Relaxed structures from a DFT study of these cases:
- an N dangling bond (backed by three Ga) with S in place of the N near the interface of SiO2 on the polar faces of GaN
- an N dangling bond (backed by three Ga) near the interface of SiO2 on the polar faces of GaN

They can include metastable forms and reference structures, such as a clean host or a free molecule. Learned potentials proposed many of the starting structures, and made any amorphous part.

A periodic cell (Ga79H5N74O73SSi33, charge +4), relaxed in r2SCAN:
265
Lattice="11.4786 0 0 -0.4415 11.4701 0 0.483 -0.349 25.1699" pbc="T T T"
N 2.373 8.831 0.445
S 10.696 9.579 0.354
N 8.426 7.185 0.514
N 4.57 11.14 0.635
N 9.387 4.213 0.706
N 6.245 4.893 0.745
N 3.229 5.734 0.734
N 0.146 6.458 0.714
N 5.422 8.014 0.699
N 1.922 0.497 0.829
N 1.025 3.462 0.844
N 7.678 10.39 0.834
N 10.299 1.23 0.881
N 7.194 1.949 0.896
N 4.121 2.743 0.987
Ga 4.108 9.353 1.24
Ga 7.998 5.434 1.274
Ga 1.895 7.071 1.269
Ga 10.208 7.599 1.268
Ga 7.205 8.563 1.316
Ga 1.176 10.127 1.312
Ga 6.735 0.147 1.391
Ga 3.724 0.919 1.387
Ga 8.97 2.471 1.427
Ga 11.14 4.721 1.353
Ga 5 6.213 1.382
Ga 0.563 1.7 1.476
Ga 5.882 3.209 1.528
Ga 2.765 4.005 1.45
Ga 9.366 10.982 1.51
N 10.252 7.768 3.243
N 4.102 9.328 3.24
N 11.154 4.728 3.322
N 8.059 5.502 3.269
N 4.99 6.263 3.328
N 1.904 7.053 3.262
N 7.195 8.547 3.28
N 1.037 10.081 3.268
N 6.75 0.135 3.353
N 3.678 0.903 3.357
N 0.583 1.683 3.41
N 8.954 2.45 3.388
N 5.871 3.202 3.447
N 2.769 3.986 3.388
N 9.413 10.86 3.418
Ga 0.134 6.521 3.91
Ga 8.501 7.267 3.946
Ga 5.423 8.055 3.933
Ga 2.36 8.817 3.939
Ga 10.749 9.546 3.915
Ga 1.912 0.389 3.975
Ga 10.293 1.187 4.031
Ga 7.196 1.91 4.016
Ga 4.09 2.69 4.018
Ga 1.004 3.475 4
Ga 9.381 4.249 3.967
Ga 6.319 5.003 3.994
Ga 3.222 5.777 3.959
Ga 7.629 10.321 3.979
Ga 4.548 11.088 3.976
N 1.893 0.388 5.928
N 1 3.468 5.942
N 9.378 4.252 5.924
N 6.307 5.009 5.944
N 3.23 5.77 5.915
N 0.131 6.527 5.887
N 8.508 7.283 5.909
N 5.428 8.055 5.909
N 2.35 8.835 5.904
N 10.751 9.563 5.882
N 7.637 10.329 5.932
N 4.547 11.097 5.938
N 10.29 1.171 5.975
N 7.178 1.922 5.954
N 4.08 2.701 5.97
Ga 8.941 2.46 6.55
Ga 11.15 4.74 6.542
Ga 1.906 7.049 6.512
Ga 10.271 7.803 6.537
Ga 9.416 10.825 6.548
Ga 6.758 0.136 6.581
Ga 3.652 0.899 6.569
Ga 0.595 1.679 6.583
Ga 5.863 3.223 6.569
Ga 2.754 4.001 6.567
Ga 8.056 5.516 6.603
Ga 4.987 6.281 6.585
Ga 7.188 8.555 6.582
Ga 4.115 9.32 6.583
Ga 1.011 10.09 6.583
N 6.771 0.136 8.534
N 3.645 0.901 8.52
N 0.612 1.672 8.538
N 8.928 2.455 8.476
N 5.85 3.226 8.514
N 2.72 4.012 8.522
N 11.15 4.718 8.497
N 1.934 7.05 8.455
N 10.27 7.8 8.495
N 7.202 8.556 8.545
N 9.442 10.81 8.497
N 8.039 5.507 8.565
N 4.992 6.272 8.557
N 4.133 9.315 8.556
N 1.019 10.095 8.562
Ga 10.276 1.169 9.034
Ga 0.16 6.525 9.01
Ga 7.173 1.942 9.146
Ga 4.062 2.719 9.073
Ga 9.378 4.216 9.149
Ga 4.553 11.131 9.143
Ga 0.979 3.452 9.212
Ga 3.22 5.772 9.175
Ga 8.52 7.283 9.209
Ga 5.467 8.031 9.227
Ga 2.345 8.809 9.154
Ga 10.751 9.546 9.226
Ga 7.684 10.339 9.182
Ga 1.913 0.399 9.255
Ga 6.274 4.977 9.256
N 10.237 1.189 10.906
N 0.236 6.53 10.884
N 3.988 2.763 10.959
N 7.131 1.954 11.088
N 9.37 4.205 11.084
N 3.232 5.766 11.132
N 2.387 8.809 11.112
N 7.748 10.362 11.126
N 4.54 11.157 11.113
N 8.519 7.266 11.175
N 5.489 8.053 11.236
N 1.933 0.414 11.303
N 0.903 3.432 11.253
N 6.223 4.95 11.259
N 10.79 9.488 11.254
Ga 4.147 9.357 11.527
Ga 11.106 4.851 11.647
Ga 6.803 0.164 11.722
Ga 8.922 2.415 11.693
Ga 10.344 7.608 11.71
Ga 9.534 10.913 11.707
Ga 3.757 1.045 11.773
Ga 0.424 1.56 11.762
Ga 5.731 3.116 11.752
Ga 2.728 3.99 11.777
Ga 8.02 5.454 11.785
Ga 1.902 7.026 11.751
Ga 7.276 8.612 11.899
Ga 1.084 10.051 11.936
Ga 4.946 6.278 11.976
O 10.643 6.078 13.07
O 10.971 0.343 13.194
O 4.903 2.014 13.188
H 2.775 3.968 13.324
H 1.721 6.921 13.296
O 8.9 1.941 13.434
O 6.186 11.205 13.432
O 8.197 5.303 13.561
O 7.419 8.879 13.688
O 1.42 9.736 13.668
O 4.82 6.388 13.787
Si 9.809 0.907 14.275
Si 9.613 5.577 14.265
Si 7.083 10.295 14.421
O 8.507 11.07 14.716
Si 4.97 2.398 14.805
O 6.044 3.629 14.853
O 10.171 4.219 14.902
O 3.073 8.011 14.854
Si 2.357 9.473 14.943
O 3.564 10.57 14.901
Si 3.905 6.64 15.098
O 2.799 5.417 15.181
O 3.495 2.862 15.28
O 9.629 6.807 15.302
O 10.542 1.659 15.49
O 0.974 3.437 15.649
O 5.438 1.153 15.7
O 6.101 10.189 15.71
Si 10.878 3.188 15.932
Si 2.474 3.972 15.876
Si 4.733 11.034 15.946
O 7.336 5.859 16.009
Si 6.764 4.322 16.149
O 1.536 9.572 16.307
Si 8.496 6.948 16.443
O 4.706 6.747 16.528
O 8.179 8.53 16.628
O 7.904 3.313 16.671
O 10.485 9.885 16.82
O 5.597 4.432 17.276
O 2.632 4.175 17.44
O 4.199 10.773 17.44
O 10.338 3.382 17.456
Si 0.462 9.583 17.496
Si 9.01 9.658 17.469
O 8.091 10.977 17.643
Si 5.235 5.91 17.86
O 9.076 6.478 17.875
Si 8.804 3.213 18.031
O 0.464 8.13 18.237
O 0.882 10.753 18.55
O 6.561 6.422 18.679
O 8.562 1.822 18.788
Si 2.696 4.867 18.885
O 4.023 5.805 18.918
Si 4.859 -0.185 18.962
Si 7.99 0.324 18.953
O 9.374 9.21 18.991
O 6.395 0.281 19.089
O 8.318 4.358 19.078
Si 8.098 5.964 19.064
O 3.954 1.142 19.206
O 1.393 5.775 19.167
Si 0.935 7.282 19.537
O 2.825 3.617 19.876
O 4.022 10.045 19.955
Si 1.174 -0.186 20.082
O 2.247 8.027 20.124
Si 3.101 2.072 20.224
O 1.643 1.348 20.313
O 8.121 11.093 20.306
Si 9.396 10.109 20.35
O 8.565 6.604 20.466
O 10.678 11.076 20.523
O 11.205 7.166 20.633
Si 2.868 9.331 20.846
O 1.674 10.4 21.058
Si 9.736 7.376 21.276
O 9.396 8.949 21.467
O 3.988 2.224 21.574
O 3.315 8.79 22.329
O 5.279 0.065 22.375
Si 4.809 1.558 22.763
O 9.666 6.783 22.821
O 6.073 2.291 23.493
O 4.932 4.464 23.514
O 11.084 4.606 23.54
O 1.244 7.637 23.493
O 5.641 8.979 23.462
O 9.755 2.261 23.628
O 2.334 4.99 23.583
O 6.946 6.554 23.641
O 1.107 1.093 23.708
O 8.394 4.492 23.65
Si 2.447 8.667 23.72
O 9.783 10.723 23.693
O 7.701 -0.238 23.804
O 4.263 6.896 23.816
O 2.009 10.232 23.816
Ga 5.519 10.724 23.823
O 3.679 1.221 23.935
Ga 6.639 4.062 23.944
Ga 0.793 5.903 23.896
Si 8.515 7.03 23.922
O 8.249 8.623 23.866
Si 9.808 3.801 24.041
Ga 10.833 0.907 24.052
Si 3.773 5.361 24.106
Si 5.726 7.555 24.097
Si 2.381 0.307 24.226
Si 8.373 10.175 24.212
H 7.653 1.567 25.038
H 1.533 3.085 24.989
H 4.645 2.403 25.139

A periodic cell (Ga79H5N74O73SSi33), relaxed in r2SCAN:
265
Lattice="11.4786 0 0 -0.4415 11.4701 0 0.483 -0.349 25.1699" pbc="T T T"
S 10.701 9.575 0.355
N 8.431 7.193 0.512
N 2.377 8.826 0.458
N 4.56 11.132 0.647
N 9.387 4.212 0.701
N 6.245 4.887 0.75
N 3.231 5.728 0.738
N 0.147 6.448 0.729
N 5.425 8.01 0.709
N 1.918 0.488 0.837
N 1.023 3.453 0.847
N 7.68 10.393 0.829
N 10.297 1.228 0.879
N 7.192 1.949 0.901
N 4.122 2.735 0.998
Ga 8 5.436 1.272
Ga 1.897 7.067 1.283
Ga 10.223 7.613 1.281
Ga 7.208 8.569 1.323
Ga 4.104 9.347 1.254
Ga 1.165 10.111 1.323
Ga 6.732 0.142 1.388
Ga 3.72 0.91 1.4
Ga 8.97 2.466 1.429
Ga 11.14 4.716 1.367
Ga 5.003 6.206 1.389
Ga 0.56 1.691 1.484
Ga 5.882 3.204 1.54
Ga 2.765 3.997 1.456
Ga 9.374 10.972 1.507
N 4.101 9.322 3.248
N 11.15 4.72 3.326
N 8.057 5.5 3.265
N 4.989 6.26 3.329
N 1.902 7.049 3.266
N 10.249 7.762 3.251
N 7.195 8.545 3.282
N 1.038 10.076 3.277
N 6.748 0.131 3.353
N 3.676 0.898 3.365
N 0.58 1.676 3.411
N 8.95 2.445 3.387
N 2.765 3.981 3.387
N 9.411 10.857 3.417
N 5.869 3.199 3.454
Ga 0.128 6.516 3.917
Ga 8.5 7.264 3.949
Ga 5.421 8.052 3.937
Ga 2.356 8.815 3.948
Ga 10.745 9.543 3.917
Ga 1.907 0.384 3.981
Ga 10.288 1.183 4.031
Ga 7.192 1.908 4.019
Ga 4.085 2.689 4.023
Ga 0.999 3.47 4.005
Ga 9.375 4.246 3.97
Ga 6.317 5.002 3.997
Ga 3.218 5.773 3.964
Ga 7.627 10.321 3.981
Ga 4.546 11.085 3.981
N 1.892 0.381 5.93
N 0.997 3.459 5.936
N 9.372 4.245 5.921
N 6.306 5.003 5.942
N 3.231 5.763 5.909
N 0.129 6.519 5.886
N 8.505 7.277 5.909
N 5.429 8.049 5.908
N 2.351 8.828 5.906
N 10.749 9.556 5.882
N 7.635 10.323 5.934
N 4.547 11.09 5.941
N 10.287 1.164 5.974
N 7.176 1.916 5.955
N 4.078 2.695 5.97
Ga 8.94 2.453 6.548
Ga 11.148 4.729 6.541
Ga 1.908 7.037 6.516
Ga 10.273 7.793 6.537
Ga 9.418 10.816 6.545
Ga 6.758 0.13 6.581
Ga 3.651 0.892 6.568
Ga 0.594 1.672 6.579
Ga 5.86 3.217 6.569
Ga 2.749 3.995 6.569
Ga 8.056 5.508 6.603
Ga 4.986 6.272 6.586
Ga 7.189 8.547 6.582
Ga 4.114 9.31 6.585
Ga 1.012 10.078 6.58
N 1.93 7.042 8.443
N 6.766 0.134 8.536
N 3.643 0.897 8.518
N 0.607 1.664 8.534
N 8.923 2.45 8.474
N 5.846 3.225 8.515
N 2.717 4.007 8.508
N 11.142 4.711 8.484
N 4.99 6.269 8.548
N 10.265 7.795 8.492
N 7.199 8.553 8.545
N 9.437 10.806 8.497
N 8.035 5.504 8.566
N 4.129 9.31 8.557
N 1.016 10.087 8.558
Ga 10.269 1.167 9.025
Ga 0.16 6.518 9.009
Ga 7.166 1.944 9.141
Ga 4.05 2.724 9.072
Ga 9.374 4.216 9.142
Ga 4.546 11.127 9.136
Ga 1.907 0.391 9.239
Ga 0.976 3.456 9.199
Ga 3.215 5.769 9.19
Ga 8.515 7.28 9.206
Ga 5.462 8.023 9.219
Ga 2.336 8.791 9.152
Ga 10.747 9.538 9.215
Ga 7.677 10.336 9.175
Ga 6.265 4.981 9.251
N 10.233 1.179 10.902
N 0.225 6.519 10.874
N 3.986 2.757 10.954
N 7.126 1.953 11.088
N 9.357 4.202 11.08
N 3.227 5.763 11.113
N 2.375 8.796 11.101
N 7.743 10.362 11.122
N 4.536 11.148 11.117
N 0.9 3.427 11.222
N 8.511 7.265 11.182
N 5.486 8.048 11.238
N 1.929 0.403 11.295
N 6.215 4.954 11.264
N 10.79 9.483 11.254
Ga 4.13 9.339 11.495
Ga 11.106 4.841 11.616
Ga 6.801 0.156 11.706
Ga 3.749 1.045 11.748
Ga 0.433 1.569 11.718
Ga 8.922 2.411 11.676
Ga 5.72 3.116 11.731
Ga 10.35 7.592 11.681
Ga 9.539 10.903 11.689
Ga 2.719 3.996 11.802
Ga 8.017 5.446 11.777
Ga 1.894 6.996 11.797
Ga 7.274 8.612 11.892
Ga 1.094 10.03 11.924
Ga 4.912 6.266 11.973
O 10.627 6.046 13.064
O 10.963 0.327 13.195
O 4.89 2.037 13.204
H 2.737 3.934 13.325
H 1.678 6.929 13.305
O 6.65 -0.178 13.444
O 8.932 1.982 13.438
O 8.177 5.308 13.568
O 7.419 8.925 13.685
O 1.451 9.756 13.67
O 4.793 6.39 13.798
Si 9.822 0.923 14.262
Si 9.6 5.58 14.251
Si 7.08 10.343 14.404
Si 4.963 2.422 14.806
O 8.501 11.111 14.752
O 6.051 3.645 14.867
O 3.142 8.074 14.935
Si 2.377 9.5 14.948
O 3.551 10.639 14.927
O 10.138 4.244 14.957
Si 3.919 6.67 15.131
O 3.506 2.896 15.32
O 2.812 5.473 15.313
O 9.621 6.825 15.286
O 10.573 1.675 15.478
O 5.446 1.194 15.727
O 0.977 3.492 15.672
O 6.1 10.222 15.704
Si 10.888 3.203 15.935
Si 2.49 4.008 15.918
O 7.355 5.853 16.03
Si 4.74 11.075 15.952
Si 6.77 4.322 16.159
O 1.53 9.609 16.307
Si 8.508 6.952 16.44
O 4.766 6.775 16.551
O 8.182 8.532 16.649
O 7.904 3.306 16.691
O 10.482 9.908 16.838
O 5.616 4.434 17.299
O 10.347 3.359 17.472
O 2.633 4.085 17.502
Si 0.469 9.604 17.498
Si 9.008 9.669 17.479
O 4.221 10.805 17.456
O 8.08 10.982 17.666
Si 5.248 5.918 17.866
O 9.095 6.479 17.871
Si 8.813 3.209 18.04
O 0.463 8.151 18.242
O 0.891 10.777 18.553
O 6.578 6.42 18.698
O 8.562 1.824 18.814
Si 2.708 4.849 18.904
O 4.037 5.788 18.924
Si 4.853 -0.161 18.982
Si 7.987 0.326 18.979
O 9.369 9.221 19
O 6.395 0.294 19.127
O 8.343 4.363 19.087
O 1.408 5.785 19.141
Si 8.117 5.971 19.064
O 3.962 1.177 19.217
Si 0.956 7.292 19.53
O 2.817 3.643 19.953
O 4 10.068 19.961
Si 1.186 -0.177 20.093
O 2.268 8.03 20.108
O 1.67 1.348 20.344
Si 3.122 2.095 20.27
O 8.122 11.089 20.326
Si 9.41 10.119 20.361
O 8.589 6.616 20.459
O 10.676 11.11 20.5
O 11.222 7.156 20.625
Si 2.869 9.326 20.87
O 1.647 10.372 21.062
Si 9.761 7.374 21.285
O 9.443 8.952 21.464
O 4.035 2.232 21.594
O 3.316 8.786 22.332
O 5.224 0.032 22.392
Si 4.83 1.533 22.797
O 9.656 6.783 22.818
O 6.093 2.254 23.527
O 4.939 4.48 23.514
O 11.068 4.642 23.536
O 1.253 7.63 23.497
O 5.671 8.972 23.468
O 9.802 2.28 23.599
O 8.376 4.462 23.645
O 2.34 4.992 23.587
O 6.959 6.577 23.645
O 9.749 10.764 23.638
O 1.111 1.07 23.699
Si 2.456 8.654 23.726
O 7.671 -0.226 23.837
O 4.257 6.908 23.833
O 8.283 8.651 23.848
O 2.035 10.229 23.82
Ga 5.501 10.711 23.827
Ga 0.803 5.91 23.932
Si 8.518 7.063 23.933
O 3.663 1.248 23.952
Si 9.807 3.81 24.043
Ga 6.623 4.008 23.962
Ga 10.835 0.902 24.064
Si 3.783 5.363 24.113
Si 5.726 7.558 24.112
Si 2.387 0.301 24.239
Si 8.372 10.208 24.204
H 7.632 1.562 25.045
H 1.533 3.076 24.993
H 4.649 2.391 25.151

A periodic cell (Ga79H5N74O73SSi33), relaxed in HSE06:
265
Lattice="11.4786 0 0 -0.4415 11.4701 0 0.483 -0.349 25.1699" pbc="T T T"
S 10.706 9.574 0.363
N 8.435 7.195 0.516
N 2.383 8.828 0.47
N 9.392 4.213 0.708
N 3.237 5.729 0.743
N 0.154 6.447 0.74
N 5.43 8.011 0.718
N 4.567 11.132 0.656
N 1.924 0.485 0.848
N 6.248 4.886 0.755
N 7.686 10.39 0.844
N 10.301 1.23 0.887
N 7.196 1.949 0.911
N 1.028 3.453 0.857
N 4.125 2.733 1.002
Ga 8.003 5.436 1.271
Ga 1.902 7.067 1.289
Ga 10.228 7.611 1.285
Ga 7.214 8.568 1.328
Ga 4.11 9.348 1.261
Ga 1.17 10.109 1.33
Ga 6.738 0.141 1.394
Ga 3.725 0.909 1.406
Ga 8.974 2.468 1.433
Ga 11.146 4.716 1.373
Ga 5.008 6.206 1.392
Ga 0.565 1.691 1.488
Ga 5.885 3.203 1.543
Ga 2.771 3.997 1.459
Ga 9.38 10.974 1.512
N 11.153 4.72 3.33
N 8.061 5.5 3.264
N 4.993 6.26 3.331
N 1.907 7.049 3.27
N 10.253 7.761 3.253
N 7.199 8.545 3.285
N 4.105 9.322 3.252
N 1.042 10.074 3.281
N 6.752 0.131 3.358
N 3.68 0.898 3.369
N 0.584 1.676 3.414
N 8.955 2.446 3.389
N 2.769 3.981 3.389
N 9.415 10.857 3.419
N 5.872 3.199 3.455
Ga 0.132 6.516 3.917
Ga 8.504 7.263 3.948
Ga 5.426 8.052 3.937
Ga 2.36 8.814 3.949
Ga 10.749 9.543 3.916
Ga 1.91 0.383 3.98
Ga 10.292 1.183 4.03
Ga 7.196 1.908 4.018
Ga 4.089 2.689 4.022
Ga 1.003 3.47 4.004
Ga 9.378 4.247 3.969
Ga 6.321 5.002 3.994
Ga 3.223 5.773 3.963
Ga 7.632 10.321 3.98
Ga 4.55 11.085 3.982
N 1.895 0.38 5.928
N 1 3.459 5.934
N 9.374 4.246 5.918
N 6.309 5.003 5.938
N 3.233 5.763 5.907
N 0.132 6.52 5.884
N 8.508 7.277 5.907
N 5.431 8.049 5.907
N 2.354 8.827 5.905
N 10.752 9.556 5.879
N 7.638 10.323 5.931
N 4.55 11.09 5.94
N 10.289 1.164 5.972
N 7.179 1.917 5.952
N 4.081 2.695 5.968
Ga 8.943 2.453 6.541
Ga 11.151 4.729 6.535
Ga 1.91 7.036 6.512
Ga 10.275 7.793 6.532
Ga 9.421 10.816 6.539
Ga 6.761 0.13 6.574
Ga 3.653 0.892 6.562
Ga 0.597 1.672 6.573
Ga 5.863 3.217 6.563
Ga 2.752 3.994 6.563
Ga 8.058 5.509 6.598
Ga 4.988 6.271 6.58
Ga 7.192 8.547 6.576
Ga 4.117 9.309 6.581
Ga 1.014 10.078 6.574
N 1.93 7.041 8.437
N 6.769 0.134 8.527
N 3.644 0.896 8.51
N 0.609 1.664 8.526
N 8.925 2.45 8.466
N 5.848 3.226 8.507
N 2.719 4.007 8.501
N 11.143 4.711 8.476
N 4.992 6.268 8.54
N 10.266 7.795 8.486
N 7.201 8.552 8.537
N 1.017 10.087 8.549
N 9.439 10.805 8.489
N 8.035 5.505 8.559
N 4.13 9.31 8.553
Ga 10.271 1.167 9.011
Ga 0.16 6.516 9
Ga 7.168 1.944 9.129
Ga 4.051 2.724 9.06
Ga 9.375 4.217 9.13
Ga 2.335 8.791 9.141
Ga 4.549 11.129 9.123
Ga 1.909 0.39 9.227
Ga 0.977 3.456 9.188
Ga 6.267 4.981 9.243
Ga 3.217 5.769 9.179
Ga 8.516 7.28 9.196
Ga 5.465 8.021 9.208
Ga 10.75 9.539 9.206
Ga 7.679 10.337 9.163
N 10.235 1.18 10.886
N 3.987 2.756 10.941
N 0.221 6.518 10.865
N 7.126 1.954 11.073
N 9.357 4.203 11.067
N 3.227 5.763 11.101
N 2.375 8.798 11.088
N 7.745 10.366 11.108
N 4.535 11.148 11.102
N 0.895 3.427 11.208
N 8.511 7.267 11.171
N 5.485 8.049 11.224
N 10.791 9.483 11.242
N 1.93 0.403 11.281
N 6.216 4.954 11.254
Ga 4.13 9.338 11.465
Ga 11.102 4.841 11.603
Ga 6.801 0.157 11.688
Ga 3.749 1.045 11.727
Ga 0.435 1.569 11.696
Ga 8.923 2.411 11.655
Ga 5.72 3.116 11.715
Ga 10.348 7.593 11.666
Ga 9.541 10.905 11.67
Ga 2.716 3.995 11.783
Ga 8.02 5.447 11.767
Ga 1.893 6.997 11.778
Ga 7.272 8.617 11.876
Ga 1.095 10.03 11.916
Ga 4.912 6.266 11.961
O 10.62 6.046 13.052
O 10.961 0.332 13.172
O 4.881 2.051 13.193
H 2.729 3.925 13.311
H 1.669 6.932 13.29
O 6.648 -0.163 13.426
O 8.946 1.989 13.416
O 8.182 5.307 13.556
O 7.407 8.944 13.665
O 1.465 9.756 13.66
O 4.778 6.391 13.784
Si 9.826 0.927 14.239
Si 9.6 5.578 14.242
Si 7.076 10.36 14.384
O 8.5 11.121 14.723
Si 4.95 2.422 14.797
O 6.045 3.634 14.875
O 3.133 8.063 14.935
Si 2.372 9.487 14.947
O 3.546 10.62 14.946
O 10.142 4.247 14.952
Si 3.912 6.661 15.121
O 3.497 2.9 15.312
O 2.804 5.469 15.299
O 9.611 6.816 15.282
O 10.577 1.677 15.455
O 5.42 1.19 15.714
O 0.971 3.488 15.669
O 6.105 10.24 15.687
Si 10.884 3.199 15.925
Si 2.481 4.009 15.91
O 7.352 5.837 16.03
Si 4.738 11.072 15.951
Si 6.764 4.309 16.164
O 1.514 9.584 16.298
Si 8.503 6.934 16.44
O 4.762 6.755 16.539
O 7.897 3.297 16.695
O 8.179 8.51 16.662
O 10.478 9.877 16.841
O 5.615 4.424 17.302
O 10.34 3.343 17.46
O 2.618 4.1 17.492
Si 0.465 9.58 17.497
Si 9.007 9.646 17.485
O 4.243 10.802 17.462
O 8.088 10.963 17.673
Si 5.247 5.908 17.858
O 9.089 6.454 17.866
Si 8.811 3.195 18.037
O 0.474 8.134 18.25
O 0.885 10.759 18.542
O 6.577 6.404 18.692
O 8.563 1.81 18.806
Si 2.713 4.842 18.901
O 4.037 5.785 18.915
Si 4.872 -0.185 18.992
Si 7.999 0.311 18.981
O 9.373 9.208 19.005
O 6.411 0.267 19.143
O 8.345 4.346 19.087
Si 8.113 5.951 19.06
O 3.983 1.149 19.243
O 1.416 5.772 19.168
Si 0.955 7.278 19.543
O 2.843 3.624 19.931
O 4.018 10.035 19.958
Si 1.196 -0.187 20.077
O 2.258 8.021 20.129
O 1.668 1.343 20.311
Si 3.126 2.078 20.266
O 8.146 11.089 20.327
Si 9.421 10.106 20.36
O 8.586 6.601 20.45
O 10.695 11.082 20.503
O 11.213 7.143 20.626
Si 2.877 9.317 20.874
O 1.675 10.385 21.045
Si 9.75 7.362 21.281
O 9.437 8.939 21.46
O 4.006 2.22 21.611
O 3.313 8.79 22.341
O 5.245 0.044 22.402
Si 4.825 1.534 22.802
O 9.637 6.781 22.814
O 6.074 2.273 23.529
O 4.955 4.518 23.51
O 11.066 4.659 23.548
O 1.266 7.627 23.519
O 5.669 8.976 23.484
O 9.823 2.292 23.605
O 2.352 4.993 23.598
O 1.12 1.066 23.721
O 8.38 4.461 23.661
O 6.958 6.585 23.656
Si 2.467 8.649 23.742
O 9.751 10.765 23.662
O 2.036 10.222 23.835
Ga 5.51 10.716 23.835
O 7.678 -0.224 23.865
Ga 0.817 5.908 23.944
O 4.251 6.925 23.851
Si 8.515 7.068 23.939
O 8.282 8.655 23.861
O 3.674 1.229 23.966
Ga 6.625 4.016 23.965
Ga 10.842 0.905 24.07
Si 9.813 3.817 24.051
Si 3.791 5.375 24.12
Si 5.728 7.563 24.125
Si 8.377 10.208 24.224
Si 2.393 0.292 24.254
H 1.537 3.074 25.004
H 7.638 1.556 25.056
H 4.651 2.38 25.156
